Relaxed point defects in CdHg5S4Te2 (C2)

Each is one defect in a periodic cell, named by the atoms that it adds and removes. Nearby atoms may have rearranged, and its site needn't be the most stable one. Unless it was free, the lattice is the bulk crystal's, which may come from another functional.

One S vacancy (Cd4Hg20S15Te8, charge +2), loosely relaxed in r2SCAN+rVV10:
47
Lattice="2.7285 6.112 -8.1326 2.7285 -6.112 -8.1326 -10.8821 0 -8.1206" pbc="T T T"
Hg -6.97 -0.124 -19.653
Te -4.634 -1.512 -19.594
Hg -2.47 0.152 -18.725
S -7.488 -4.477 -18.204
S -0.657 -1.558 -18.187
S -7.574 1.573 -17.976
Hg -5.263 -3.364 -17.598
Hg 1.47 -0.295 -17.634
Hg -5.34 2.682 -17.495
S -3.313 1.47 -16.762
Cd -8.187 -0.09 -16.102
S -6.116 -1.551 -15.827
S 0.531 1.423 -15.825
S -6.091 4.548 -15.758
Hg -4.08 -0.254 -14.948
S -2.007 -1.568 -14.327
Hg -6.941 3.184 -13.805
Hg -0.236 0.183 -13.731
Hg -6.471 -2.479 -13.577
Te 2.057 -1.387 -13.078
Te -4.792 -4.586 -12.961
Te -4.786 1.566 -12.964
Hg -2.739 -2.812 -12.207
Hg -9.475 0.372 -12.177
Hg -2.775 3.373 -12.239
Te -0.674 -4.544 -11.448
Te -0.76 1.573 -11.433
Te -7.526 -1.472 -11.306
Hg 1.451 -2.88 -10.808
Hg 1.391 3.125 -10.671
Hg -5.255 0.136 -10.646
S -3.402 -1.548 -10.082
Hg -1.303 -0.265 -9.43
S 0.76 -1.592 -8.695
S -6.002 1.502 -8.641
S 0.735 4.547 -8.625
Cd -4.127 -3.051 -8.163
Cd -4.028 3.027 -8.113
S -2.077 1.466 -7.606
Hg -0.593 -2.971 -7.051
Hg -6.789 -0.224 -6.885
Hg -0.075 2.74 -6.833
S -4.723 -1.534 -6.209
S 2.051 1.548 -6.177
Hg -2.838 0.108 -5.588
Te -0.61 -1.475 -4.759
Cd 0.171 -0.359 -0.574

One S vacancy (Cd4Hg20S15Te8, charge -2), loosely relaxed in r2SCAN+rVV10:
47
Lattice="2.7285 6.112 -8.1326 2.7285 -6.112 -8.1326 -10.8821 0 -8.1206" pbc="T T T"
Te -4.972 -1.235 -19.668
Hg -2.571 0.108 -18.908
S -0.675 -1.502 -18.18
S -7.515 1.554 -18.105
Hg -5.35 2.922 -17.726
Hg -5.356 -3.067 -17.515
Hg 1.37 -0.11 -17.436
S -3.329 1.52 -16.851
Cd -8.091 -0.076 -16.234
Cd -1.333 3 -16.247
S -6.042 4.546 -15.756
S -6.166 -1.589 -15.58
S 0.693 1.587 -15.596
Hg -4.171 -0.163 -15.033
Hg -7.529 -4.076 -14.716
S -8.785 1.553 -14.367
S -2.071 -1.532 -14.318
Hg -0.157 0.081 -13.732
Hg -6.96 3.299 -13.689
Te -4.929 -4.377 -12.998
Te -4.784 1.622 -12.91
Te 2.009 -1.535 -12.822
Hg 3.88 0.707 -12.51
Hg -9.297 0.134 -12.245
Hg -2.785 -2.815 -12.139
Hg -2.649 3.262 -12.138
Te -7.302 -1.734 -11.836
Te -0.665 -4.494 -11.405
Te -0.6 1.516 -11.334
Hg -5.477 0.04 -10.663
Hg 1.545 3.303 -10.571
Hg 1.567 -2.944 -10.471
S -10.046 1.532 -10.206
S -3.412 -1.482 -9.993
Hg -1.19 -0.396 -9.306
S -6.096 1.55 -8.701
S 0.757 4.695 -8.551
S 0.775 -1.711 -8.394
Cd -10.696 -0.065 -8.334
Cd -4.102 3.046 -8.129
S -2.071 1.543 -7.623
Hg -6.816 -0.132 -6.692
Hg -0.046 2.832 -6.734
Hg 0.32 -3.638 -6.298
S -4.737 -1.539 -6.163
Hg -2.89 0.199 -5.617
Te -0.71 -1.39 -4.782

One S vacancy (Cd4Hg20S15Te8, charge -1, atomic moments summing to 0.6 μB), loosely relaxed in r2SCAN+rVV10:
47
Lattice="2.7285 6.112 -8.1326 2.7285 -6.112 -8.1326 -10.8821 0 -8.1206" pbc="T T T"
Te -4.936 -1.254 -19.671
Hg -2.564 0.146 -18.906
S -0.671 -1.477 -18.19
S -7.48 1.554 -18.144
Hg -5.326 2.951 -17.685
Hg -5.338 -3.066 -17.519
Hg 1.385 -0.116 -17.443
S -3.338 1.499 -16.827
Cd -8.096 -0.074 -16.262
Cd -1.327 2.977 -16.236
S -6.069 4.574 -15.726
S -6.234 -1.656 -15.571
S 0.746 1.592 -15.592
Hg -4.22 -0.226 -15.043
Hg -7.616 -3.992 -14.39
S -2.069 -1.527 -14.349
Hg -0.212 0.13 -13.732
Hg -6.96 3.254 -13.69
Te -4.92 -4.392 -13.033
Te 2.003 -1.48 -12.875
Te -4.769 1.601 -12.941
Hg 3.9 0.648 -12.494
Hg -2.756 -2.779 -12.173
Hg -9.32 0.126 -12.22
Hg -2.669 3.284 -12.144
Te -7.309 -1.723 -11.814
Te -0.66 -4.498 -11.431
Te -0.626 1.524 -11.324
Hg -5.426 0.055 -10.681
Hg 1.56 -2.913 -10.52
Hg 1.53 3.271 -10.539
S -10.078 1.556 -10.162
S -3.415 -1.524 -10.008
Hg -1.223 -0.395 -9.308
S -6.083 1.547 -8.721
S 0.766 4.705 -8.55
S 0.77 -1.695 -8.435
Cd -10.7 -0.038 -8.313
Cd -4.08 3.042 -8.151
S -2.055 1.541 -7.617
Hg -6.786 -0.135 -6.73
Hg -0.025 2.827 -6.75
Hg 0.34 -3.603 -6.369
S -4.729 -1.544 -6.176
S 2.091 1.529 -6.239
Hg -2.876 0.175 -5.628
Te -0.698 -1.455 -4.779

One S vacancy (Cd4Hg20S15Te8, charge -3, atomic moments summing to 0.6 μB), loosely relaxed in r2SCAN+rVV10:
47
Lattice="2.7285 6.112 -8.1326 2.7285 -6.112 -8.1326 -10.8821 0 -8.1206" pbc="T T T"
Te -4.984 -1.256 -19.612
Hg -2.593 0.096 -18.89
S -0.683 -1.51 -18.182
S -7.526 1.561 -18.031
Hg -5.373 2.932 -17.641
Hg -5.356 -3.084 -17.51
Hg 1.386 -0.124 -17.464
S -3.354 1.507 -16.824
Cd -1.381 -3.063 -16.248
Cd -8.116 -0.089 -16.201
Cd -1.368 3.01 -16.247
S -6.082 4.58 -15.72
S -6.189 -1.615 -15.552
S 0.609 1.531 -15.63
Hg -4.199 -0.19 -15.006
Hg -7.525 -4.134 -14.66
S -2.086 -1.553 -14.295
Hg -0.139 0.004 -13.712
Hg -6.969 3.301 -13.65
Te -4.936 -4.371 -12.971
Te -4.793 1.615 -12.897
Te 2.154 -1.395 -12.833
Hg 4.123 1.01 -12.513
Hg -9.329 0.099 -12.255
Hg -2.659 3.289 -12.16
Hg -2.793 -2.844 -12.086
Te -7.33 -1.783 -11.806
Te -0.627 -4.495 -11.42
Te -0.615 1.542 -11.376
Hg -5.509 0.004 -10.666
Hg 1.613 -2.902 -10.571
Hg 1.566 3.286 -10.583
S -10.053 1.512 -10.22
S -3.415 -1.463 -9.972
Hg -1.184 -0.341 -9.34
S -6.088 1.536 -8.694
S 0.747 4.67 -8.573
S 0.769 -1.685 -8.479
Cd -10.756 -0.026 -8.326
S -2.071 1.568 -7.61
Hg -6.82 -0.103 -6.693
Hg -0.077 2.866 -6.679
Hg 0.32 -3.758 -6.59
S -4.74 -1.516 -6.174
S 2.076 1.557 -6.22
Hg -2.808 0.156 -5.604
Te -0.68 -1.498 -4.849

One Te vacancy (Cd4Hg20S16Te7, charge +2), loosely relaxed in r2SCAN+rVV10:
47
Lattice="2.7285 6.112 -8.1326 2.7285 -6.112 -8.1326 -10.8821 0 -8.1206" pbc="T T T"
Te -4.721 -1.41 -19.664
S -7.479 -4.594 -18.243
Hg -2.65 -0.243 -18.25
Hg -5.398 -3.284 -17.678
Hg -5.449 2.734 -17.611
Hg 1.477 -0.269 -17.451
S -3.36 1.569 -16.732
Cd -1.302 3.013 -16.24
S -6.138 -1.559 -15.794
S -6.221 4.545 -15.771
S 0.64 1.48 -15.726
Hg -4.196 -0.229 -14.876
S -2.051 -1.54 -14.375
Hg -7.288 -2.657 -13.89
Hg -6.975 3.125 -13.775
Hg -0.126 0.13 -13.717
Te 2.046 -1.496 -12.966
Te -4.765 1.619 -12.93
Hg -9.472 0.208 -12.191
Hg 4.025 0.322 -12.207
Hg -2.652 3.32 -12.246
Hg -2.379 -2.433 -12.084
Te -0.769 -4.589 -11.44
Te -7.377 -1.538 -11.427
Te -0.661 1.555 -11.417
Hg 1.475 -2.973 -10.701
Hg 1.486 3.233 -10.657
Hg -5.257 0.213 -10.621
S 3.334 1.52 -10.08
S -3.425 -1.504 -10.022
S -3.324 4.499 -10.04
Hg -1.242 -0.26 -9.37
S 0.756 -1.613 -8.667
S -6.129 1.535 -8.596
S 0.781 4.561 -8.622
Cd 2.713 -0.05 -8.18
Cd -4.044 2.949 -8.104
S -2.033 1.505 -7.625
Hg -6.749 -0.575 -7.273
Hg -0.088 -3.298 -6.833
Hg -0.005 2.799 -6.824
S 2.063 -4.589 -6.214
S -4.713 -1.482 -6.216
S 2.07 1.465 -6.22
Hg -2.805 0.2 -5.622
Te -0.684 -1.474 -4.828
Cd 0.004 0.03 -0.048

One Te vacancy (Cd4Hg20S16Te7, charge -2), relaxed in r2SCAN+rVV10:
47
Lattice="2.7285 6.112 -8.1326 2.7285 -6.112 -8.1326 -10.8821 0 -8.1206" pbc="T T T"
Hg -6.749 0.399 -20.406
Te -4.589 -1.318 -19.693
Hg -2.471 0.123 -18.5
S -0.531 -1.528 -18.178
S -7.407 1.551 -18.18
Hg 1.56 -0.029 -17.679
Hg -5.327 -3.066 -17.605
Hg -5.273 2.987 -17.636
S -3.376 1.582 -16.603
Cd -8.09 -0.05 -16.259
S -6.136 4.609 -15.772
S -6.135 -1.576 -15.663
S 0.567 1.572 -15.699
Hg -4.047 -0.361 -14.868
S -2.057 -1.754 -14.244
Hg -0.295 -0.001 -13.85
Hg -6.156 -3.671 -13.822
Hg -6.842 3.137 -13.819
Te 2.081 -1.424 -12.943
Te -4.732 1.536 -12.885
Hg -2.688 3.416 -12.308
Hg -9.364 0.086 -12.234
Te -7.235 -1.726 -11.776
Hg -3.895 -3.939 -11.747
Te -0.843 -4.219 -11.482
Te -0.693 1.556 -11.51
Hg 1.639 -3.069 -10.701
Hg 1.529 3.124 -10.704
Hg -5.256 -0.013 -10.571
S -10.036 1.451 -10.103
S -3.383 -1.619 -10.022
Hg -1.31 -0.309 -9.45
S -6.058 1.583 -8.769
S 0.803 -1.566 -8.726
S 0.723 4.577 -8.718
Cd -4.038 3.053 -8.15
Cd 2.711 6.078 -8.147
Cd -4.155 -2.895 -7.969
S -2.059 1.483 -7.613
Hg -0.058 -3.264 -6.839
Hg -0.066 2.846 -6.827
Hg -7.293 0.434 -6.667
S 2.106 -4.501 -6.288
S -5.047 -1.223 -6.201
S 2.081 1.533 -6.233
Hg -3.04 0.274 -5.525
Te -0.773 -1.404 -4.84

One Te vacancy (Cd4Hg20S16Te7, charge +1, atomic moments summing to 0.7 μB), relaxed in r2SCAN+rVV10:
47
Lattice="2.7285 6.112 -8.1326 2.7285 -6.112 -8.1326 -10.8821 0 -8.1206" pbc="T T T"
Te -4.699 -1.398 -19.698
Hg -2.626 -0.227 -18.27
Hg -5.41 -3.25 -17.691
Hg -5.46 2.745 -17.607
Hg 1.481 -0.298 -17.416
S -3.339 1.598 -16.767
Cd -1.295 3.032 -16.222
S -6.14 -1.537 -15.815
S -6.234 4.551 -15.78
S 0.646 1.481 -15.722
Hg -4.18 -0.198 -14.926
S -2.052 -1.544 -14.373
Hg -7.319 -2.635 -13.923
Hg -6.973 3.109 -13.801
Hg -0.133 0.118 -13.727
Te 2.042 -1.507 -12.957
Te -4.766 1.606 -12.925
Hg -2.661 3.313 -12.252
Hg -9.419 0.161 -12.155
Hg 4.045 0.312 -12.206
Hg -2.369 -2.381 -12.063
Te -0.839 -4.618 -11.433
Te -7.309 -1.562 -11.428
Te -0.662 1.544 -11.416
Hg 1.422 -3.027 -10.719
Hg 1.482 3.218 -10.677
Hg -5.263 0.278 -10.562
S 3.392 -4.595 -10.141
S 3.326 1.508 -10.083
S -3.432 -1.485 -10.003
S -3.311 4.487 -10.032
Hg -1.245 -0.263 -9.359
S 0.752 -1.628 -8.679
S 0.792 4.526 -8.623
S -6.159 1.592 -8.54
Cd 2.704 -0.058 -8.181
Cd -4.042 2.949 -8.099
S -2.025 1.507 -7.616
Hg -6.755 -0.553 -7.272
Hg -0.073 -3.304 -6.826
Hg 0.009 2.792 -6.799
S 2.062 -4.613 -6.23
S -4.709 -1.476 -6.201
S 2.061 1.435 -6.211
Hg -2.812 0.207 -5.614
Te -0.679 -1.469 -4.83
Cd -0.001 0.024 -0.072

One Te vacancy (Cd4Hg20S16Te7, charge -1, atomic moments summing to 0.7 μB), loosely relaxed in r2SCAN+rVV10:
47
Lattice="2.7285 6.112 -8.1326 2.7285 -6.112 -8.1326 -10.8821 0 -8.1206" pbc="T T T"
Hg -6.738 0.385 -20.395
Te -4.577 -1.32 -19.687
Hg -2.46 0.113 -18.422
S -0.528 -1.493 -18.231
S -7.418 1.512 -18.152
Hg -5.371 -3.084 -17.633
Hg 1.586 -0.033 -17.628
Hg -5.34 3.009 -17.621
S -3.368 1.619 -16.652
Cd -8.08 -0.11 -16.229
S 0.612 1.571 -15.677
S -6.132 4.663 -15.717
S -6.117 -1.649 -15.609
Hg -4.046 -0.352 -14.868
S -8.68 -4.485 -14.365
S -2.05 -1.741 -14.262
Hg -0.291 0.013 -13.824
Hg -6.858 3.127 -13.805
Hg -6.118 -3.661 -13.729
Te 2.096 -1.431 -12.998
Te -4.75 1.52 -12.879
Hg -2.698 3.381 -12.33
Hg -9.414 0.132 -12.236
Hg -3.811 -3.886 -11.995
Te -7.293 -1.684 -11.757
Te -0.907 -4.248 -11.482
Te -0.694 1.552 -11.489
Hg 1.617 -2.944 -10.713
Hg 1.536 3.112 -10.678
Hg -5.319 -0.009 -10.538
S -3.437 -1.669 -10.098
S -10.111 1.492 -10.121
Hg -1.363 -0.35 -9.495
S 0.763 -1.569 -8.71
S -6.077 1.612 -8.728
S 0.741 4.584 -8.7
Cd -4.022 3.083 -8.17
Cd 2.712 -6.107 -8.148
Cd -4.106 -2.905 -7.988
S -2.083 1.463 -7.642
Hg -0.07 2.792 -6.865
Hg -0.007 -3.264 -6.806
Hg -7.19 0.361 -6.673
S -5.018 -1.245 -6.214
S 2.082 1.517 -6.24
Hg -3.013 0.279 -5.526
Te -0.776 -1.412 -4.822

One Hg vacancy (Cd4Hg19S16Te8, charge -2), loosely relaxed in r2SCAN+rVV10:
47
Lattice="2.7285 6.112 -8.1326 2.7285 -6.112 -8.1326 -10.8821 0 -8.1206" pbc="T T T"
Te -5.118 -1.205 -19.606
Hg -2.717 -0.059 -18.819
S -7.47 1.325 -18.26
S -7.451 -4.557 -18.218
S -0.679 -1.538 -18.2
Hg -5.284 -3.182 -17.724
Hg 1.447 -0.219 -17.53
Hg -5.504 2.677 -17.541
S -3.329 1.498 -16.814
Cd -1.349 3.011 -16.265
Cd -8.156 0.01 -16.22
S -6.167 -1.564 -15.708
S 0.633 1.502 -15.711
S -6.183 4.53 -15.742
Hg -4.138 -0.223 -14.985
S -2.014 -1.542 -14.326
S 4.776 1.334 -14.276
Hg -7.084 -3.042 -13.831
Hg 0.02 -0.059 -13.704
Hg -7.055 3.348 -13.585
Te -4.84 1.622 -12.967
Te -4.781 -4.542 -12.91
Te 2.426 -1.2 -12.922
Hg -2.712 -2.822 -12.175
Hg -2.711 3.294 -12.216
Te -0.64 1.57 -11.482
Te -0.581 -4.489 -11.426
Te -7.474 -1.578 -11.444
Hg 1.632 -2.756 -10.807
Hg -5.33 0.094 -10.686
Hg 1.664 3.069 -10.555
S -3.391 -1.517 -10.042
Hg -1.238 -0.224 -9.42
S 0.756 -1.583 -8.653
S -6.084 1.521 -8.687
S 0.743 4.544 -8.681
Cd -4.078 3.019 -8.133
S -2.074 1.519 -7.574
Hg 0.076 -3.428 -6.841
Hg -6.92 -0.225 -6.838
Hg -0.148 2.921 -6.661
S -4.766 -1.516 -6.224
S 2.026 1.555 -6.183
Hg -2.83 0.091 -5.571
Te -0.682 -1.573 -4.812
Hg 1.367 0.239 -4.072
Cd 0.003 0.013 -0.047

One Cd vacancy (Cd3Hg20S16Te8, charge -2), relaxed in r2SCAN+rVV10:
47
Lattice="2.7285 6.112 -8.1326 2.7285 -6.112 -8.1326 -10.8821 0 -8.1206" pbc="T T T"
Te -4.777 -1.497 -19.562
Hg -2.581 0.147 -18.857
S -0.695 -1.535 -18.202
S -7.469 1.527 -18.187
Hg -5.461 -3.405 -17.593
Hg 1.496 -0.389 -17.512
Hg -5.375 2.864 -17.413
S -3.314 1.483 -16.796
Cd -1.33 3.017 -16.248
S 0.662 1.505 -15.759
S -6.273 4.659 -15.841
S -6.165 -1.572 -15.74
Hg -4.155 -0.252 -14.959
S -2.013 -1.53 -14.34
Hg -6.986 3.327 -13.858
Hg -7.107 -2.995 -13.788
Hg -0.091 0.126 -13.751
Te -4.761 -4.526 -13.024
Te -4.819 1.592 -12.955
Te 2.064 -1.508 -12.924
Hg 4.117 0.41 -12.282
Hg -2.695 -2.817 -12.196
Hg -2.708 3.278 -12.197
Hg -9.534 0.416 -12.129
Te -7.496 -1.51 -11.468
Te -0.653 -4.541 -11.364
Te -0.602 1.593 -11.43
Hg 1.692 -2.996 -10.598
Hg -5.335 0.113 -10.641
Hg 1.569 3.338 -10.529
S -3.408 -1.536 -10.056
S -10.247 1.364 -9.917
Hg -1.276 -0.25 -9.424
S 0.741 -1.572 -8.657
S -6.079 1.495 -8.632
S 0.842 4.659 -8.549
Cd 2.731 -0.034 -8.145
Cd -4.094 3.018 -8.144
S -2.113 1.485 -7.591
Hg -0.054 2.867 -6.969
Hg -6.94 -0.382 -6.862
Hg 0.053 -3.397 -6.79
S 2.108 -4.747 -6.358
S -4.74 -1.534 -6.197
S 2.049 1.527 -6.222
Hg -2.856 0.138 -5.537
Te -0.648 -1.491 -4.83

One interstitial S atom (Cd4Hg20S17Te8, charge -2), loosely relaxed in r2SCAN+rVV10:
49
Lattice="2.7285 6.112 -8.1326 2.7285 -6.112 -8.1326 -10.8821 0 -8.1206" pbc="T T T"
Hg -6.714 0.317 -20.123
Te -4.702 -1.553 -19.673
Hg -2.463 -0.266 -18.544
S -7.425 -4.602 -18.072
S -7.312 1.588 -18.019
Hg 1.356 -0.389 -17.706
Hg -5.344 -3.21 -17.553
Hg -5.181 3.032 -17.289
S -3.196 1.31 -16.784
Cd -1.216 -2.942 -16.294
Cd -8.098 -0.027 -16.206
Cd 5.244 -0.019 -16.225
Cd -1.123 2.981 -16.114
S -6.095 -1.518 -15.686
S 0.77 1.309 -15.735
S -6.431 4.664 -15.633
Hg -4.08 -0.128 -14.874
S -1.914 -1.461 -14.332
S 4.754 1.498 -14.24
Hg -7.016 3.024 -13.897
Hg -7.006 -2.933 -13.824
S -0.825 3.948 -13.654
Hg -0.102 0.272 -13.545
Hg -3.077 3.234 -13.176
Te 2.116 -1.439 -12.922
Te -4.825 -4.489 -12.662
Te -4.956 1.4 -12.722
Hg -2.6 -2.786 -12.3
Hg -9.339 0.206 -11.983
Te -0.58 -4.566 -11.443
Te -7.254 -1.486 -11.439
Te -0.822 1.635 -11.288
Hg 1.625 -2.949 -10.675
Hg 1.558 2.974 -10.728
S -3.266 4.292 -10.324
S -3.114 -1.663 -10.036
Hg -5.14 -0.085 -10.015
Hg -0.925 -0.429 -9.526
S 0.692 4.492 -8.756
S 0.936 -1.731 -8.528
S -6.021 1.785 -8.536
S -5.932 -1.651 -7.95
S -2.052 1.502 -7.684
Hg -0.058 2.872 -6.879
Hg -0.146 -3.322 -6.651
Hg -6.814 -0.012 -6.467
S 1.94 1.418 -6.158
Hg -2.94 0.236 -5.764
Te -0.552 -1.434 -4.691

One interstitial S atom (Cd4Hg20S17Te8, charge -1, atomic moments summing to 0.7 μB), relaxed in r2SCAN+rVV10:
49
Lattice="2.7285 6.112 -8.1326 2.7285 -6.112 -8.1326 -10.8821 0 -8.1206" pbc="T T T"
Hg -6.671 0.419 -20.176
Te -4.829 -1.659 -19.777
Hg -2.609 -0.478 -18.727
S -7.466 -4.548 -18.057
S -7.29 1.561 -18.023
Hg 1.399 -0.306 -17.61
Hg -5.327 -3.206 -17.53
Hg -5.201 3.005 -17.312
S -3.215 1.22 -16.979
Cd -1.179 2.736 -16.46
Cd -8.09 -0.073 -16.216
Cd 5.168 0.08 -16.207
S -6.033 -1.483 -15.7
S 0.77 1.331 -15.679
S -6.515 4.678 -15.725
Hg -4.035 0.02 -14.909
S -1.923 -1.484 -14.422
S -8.788 1.422 -14.277
S -1.15 4.212 -14.177
Hg -6.708 2.961 -13.951
Hg -6.931 -2.851 -13.816
Hg -0.054 0.071 -13.567
Te 2.226 -1.467 -12.959
Te -4.88 -4.52 -12.662
Te -4.791 1.417 -12.675
Hg -2.681 3.149 -12.572
Hg -2.689 -2.787 -12.439
Hg -9.361 0.335 -11.993
Te -7.338 -1.469 -11.413
Te -0.655 -4.433 -11.334
Te -0.582 1.536 -11.316
Hg 1.624 -2.849 -10.674
Hg 1.676 3.092 -10.64
S -3.231 4.348 -10.224
S -3.206 -1.656 -10.116
Hg -5.265 -0.201 -9.963
Hg -1.188 -0.304 -9.34
S 0.689 4.496 -8.714
S 0.836 -1.618 -8.584
S -6.045 1.679 -8.519
Cd -3.939 3.036 -8.164
S -6.03 -1.895 -7.678
S -2.009 1.479 -7.554
Hg 0.069 2.782 -6.845
Hg -0.157 -3.217 -6.731
Hg -7.113 -0.059 -6.529
S 2.025 -4.488 -6.112
Hg -2.771 0.289 -5.45
Te -0.543 -1.403 -4.685

One interstitial Te atom (Cd4Hg20S16Te9, charge -2), loosely relaxed in r2SCAN+rVV10:
49
Lattice="2.7285 6.112 -8.1326 2.7285 -6.112 -8.1326 -10.8821 0 -8.1206" pbc="T T T"
Te -4.75 -1.366 -19.603
Hg -2.491 0.053 -18.649
S -7.43 -4.497 -17.919
Hg 1.419 -0.269 -17.863
S -7.325 1.392 -17.947
Hg -5.435 -2.861 -17.414
Hg -5.183 2.864 -17.406
S -3.32 1.35 -16.624
Cd -1.48 -2.844 -16.409
Cd -1.161 2.776 -16.338
Cd -8.143 5.931 -16.224
Cd -8.177 0.006 -16.009
S 0.777 1.243 -15.732
S -6.233 4.425 -15.578
S -6.204 -1.431 -15.424
Hg -4.132 -0.165 -14.566
S -8.744 -4.681 -14.322
S -1.942 -1.451 -14.33
Hg -6.95 -3.018 -13.564
Hg -6.894 2.986 -13.564
Hg -0.14 0.271 -13.525
Te -0.355 4.106 -13.309
Hg -3.103 3.647 -13.199
Te -4.655 -4.47 -12.787
Te 1.961 -1.443 -12.572
Hg -2.087 -3.171 -12.454
Te -4.792 1.483 -12.454
Hg 4.032 0.361 -12.164
Te -0.073 -4.886 -11.7
Te -7.755 -1.462 -11.428
Te -0.923 1.579 -11.224
S -3.099 -2.081 -10.343
Hg -5.431 -0.252 -10.307
Hg 1.449 2.717 -10.308
S -3.346 4.531 -10.277
Hg 1.268 -3.041 -10.197
Hg -1.172 -0.691 -9.71
S 0.711 4.556 -8.66
S -6.253 1.868 -8.587
S 0.724 -1.546 -8.275
S -5.15 -1.129 -7.968
S -2.018 1.94 -7.984
Hg -2.873 0.063 -6.812
Hg -7.033 -0.041 -6.735
Hg -0.245 3.183 -6.664
Hg -0.108 -3.476 -6.645
S 1.864 1.643 -6.116
Te -0.185 -1.842 -4.353
Hg 1.151 0.719 -3.931

One interstitial Te atom (Cd4Hg20S16Te9, charge -1, atomic moments summing to 0.7 μB), loosely relaxed in r2SCAN+rVV10:
49
Lattice="2.7285 6.112 -8.1326 2.7285 -6.112 -8.1326 -10.8821 0 -8.1206" pbc="T T T"
S -6.037 1.414 -22.41
Te -4.733 -1.434 -19.629
Hg -2.601 0.153 -18.678
S -0.668 -1.455 -18.355
S -7.43 -4.505 -17.97
S -7.327 1.393 -17.961
Hg 1.469 -0.242 -17.819
Hg -5.371 -2.979 -17.464
Hg -5.248 2.921 -17.45
S -3.389 1.398 -16.645
Cd -1.459 -2.865 -16.409
Cd -1.231 2.772 -16.381
Cd -8.158 -0.041 -16.049
S 0.749 1.29 -15.778
S -6.311 4.412 -15.601
S -6.185 -1.498 -15.497
Hg -4.186 -0.163 -14.648
S -1.983 -1.427 -14.376
Hg -7.021 -2.981 -13.597
Hg -0.157 0.263 -13.595
Hg -6.915 2.921 -13.609
Te -0.296 4.039 -13.449
Te -4.717 -4.431 -12.811
Te 1.957 -1.446 -12.689
Hg -3.005 3.737 -12.747
Te -4.731 1.53 -12.535
Hg -2.238 -3.028 -12.427
Hg 4.043 0.291 -12.116
Te -0.248 -4.796 -11.734
Te -7.514 -1.391 -11.382
Te -0.92 1.514 -11.254
Hg 1.38 -3.024 -10.369
S -3.243 -1.902 -10.301
Hg 1.425 2.665 -10.326
Hg -5.277 -0.111 -10.124
Hg -1.16 -0.709 -9.652
S 0.733 4.556 -8.714
S -6.196 1.774 -8.529
S 0.761 -1.62 -8.361
Cd 2.718 5.991 -8.114
S -1.99 1.944 -8.016
S -5.153 -1.167 -7.677
Hg -0.075 -3.494 -6.702
Hg -2.797 0.182 -6.67
Hg -0.125 3.127 -6.719
Hg -7.15 -0.197 -6.586
S 1.88 1.549 -6.117
Te -0.249 -1.876 -4.379
Hg 1.282 0.527 -3.898

One interstitial Hg atom (Cd4Hg21S16Te8, charge +2), loosely relaxed in r2SCAN+rVV10:
49
Lattice="2.7285 6.112 -8.1326 2.7285 -6.112 -8.1326 -10.8821 0 -8.1206" pbc="T T T"
Hg -6.529 0.732 -20.24
Te -4.927 -1.5 -19.544
Hg -2.722 0.041 -18.815
S -7.45 -4.63 -18.155
S -0.709 -1.451 -18.15
S -7.453 1.669 -18.135
Hg 1.458 -0.342 -17.548
Hg -5.391 -3.331 -17.446
Hg -5.288 2.863 -17.412
S -3.248 1.531 -16.814
Cd -8.041 0.059 -16.254
Cd -8.125 6.093 -16.228
S 0.841 1.796 -15.958
S -6.062 -1.45 -15.774
S -6.138 4.603 -15.718
Hg -4.078 -0.048 -14.95
S -8.705 -4.491 -14.355
S -2.362 -1.896 -14.363
S -8.757 1.532 -14.313
Hg -6.817 -2.737 -13.773
Hg 0.15 1.6 -13.693
Hg -6.962 3.292 -13.724
Hg -0.148 -1.432 -13.648
Te -4.888 -4.648 -12.981
Te -4.724 1.733 -12.97
Te 2.366 -1.471 -12.876
Hg -9.463 0.304 -12.188
Hg -2.683 3.464 -12.144
Hg -2.949 -3.059 -11.917
Te -0.642 -4.532 -11.397
Te -7.486 -1.509 -11.424
Te -0.684 1.674 -11.174
Hg -5.424 0.235 -10.803
Hg 1.6 -2.994 -10.638
Hg 1.578 3.365 -10.557
S -3.481 -1.394 -10.1
Hg -1.324 -0.529 -9.293
S 0.879 -1.459 -8.728
S -6.091 1.449 -8.69
S 0.742 4.608 -8.526
Cd -4.111 2.942 -8.283
Cd -4.083 -2.972 -8.209
S -2.045 1.53 -7.71
Hg -6.779 -0.275 -6.859
Hg 0.215 -3.023 -6.789
Hg -0.006 2.705 -6.836
S -4.677 -1.512 -6.19
Hg -2.906 0.285 -5.676
Te -0.721 -1.365 -4.788

One interstitial Cd atom (Cd5Hg20S16Te8, charge +2), relaxed in r2SCAN+rVV10:
49
Lattice="2.7285 6.112 -8.1326 2.7285 -6.112 -8.1326 -10.8821 0 -8.1206" pbc="T T T"
Hg -6.751 0.288 -20.298
Te -4.746 -1.509 -19.58
Hg -2.614 0.123 -18.784
S -7.488 -4.544 -18.158
S -0.712 -1.511 -18.163
S -7.496 1.496 -18.191
Hg 1.46 -0.4 -17.62
Hg -5.393 2.774 -17.581
Hg -5.337 -3.284 -17.509
S -3.385 1.485 -16.799
Cd -8.117 -0.032 -16.25
S -6.169 4.535 -15.805
S -6.163 -1.568 -15.744
S 0.617 1.619 -15.745
Hg -4.154 -0.261 -14.985
S -2.036 -1.554 -14.417
S -8.765 -4.656 -14.334
Hg -6.9 -2.968 -13.763
Hg -0.144 -0.009 -13.767
Hg -6.946 3.253 -13.78
Cd 0.009 3.087 -13.656
Te 2.088 -1.457 -13.014
Te -4.795 1.589 -13.019
Te -4.731 -4.554 -12.93
Hg -2.703 -2.748 -12.288
Hg -2.872 3.37 -12.177
Hg -9.227 0.562 -12.089
Te -7.489 -1.524 -11.473
Te -0.75 1.515 -11.375
Te -0.717 -4.505 -11.326
Hg 1.537 -2.919 -10.752
Hg -5.367 0.16 -10.73
Hg 1.537 3.158 -10.628
S -3.447 -1.487 -10.171
Hg -1.393 -0.468 -9.209
S 0.784 -1.534 -8.722
S -6.056 1.469 -8.674
S 0.752 4.541 -8.651
Cd -4.197 -3.049 -8.341
Cd -4.075 2.971 -8.167
Cd 2.735 6.064 -8.18
S -2.067 1.482 -7.646
Hg 0.172 -3.272 -6.93
Hg -6.999 -0.159 -6.9
Hg -0.048 2.779 -6.85
S -4.706 -1.497 -6.237
S 2.075 1.538 -6.241
Hg -2.81 0.333 -5.52
Te -0.512 -1.406 -4.794
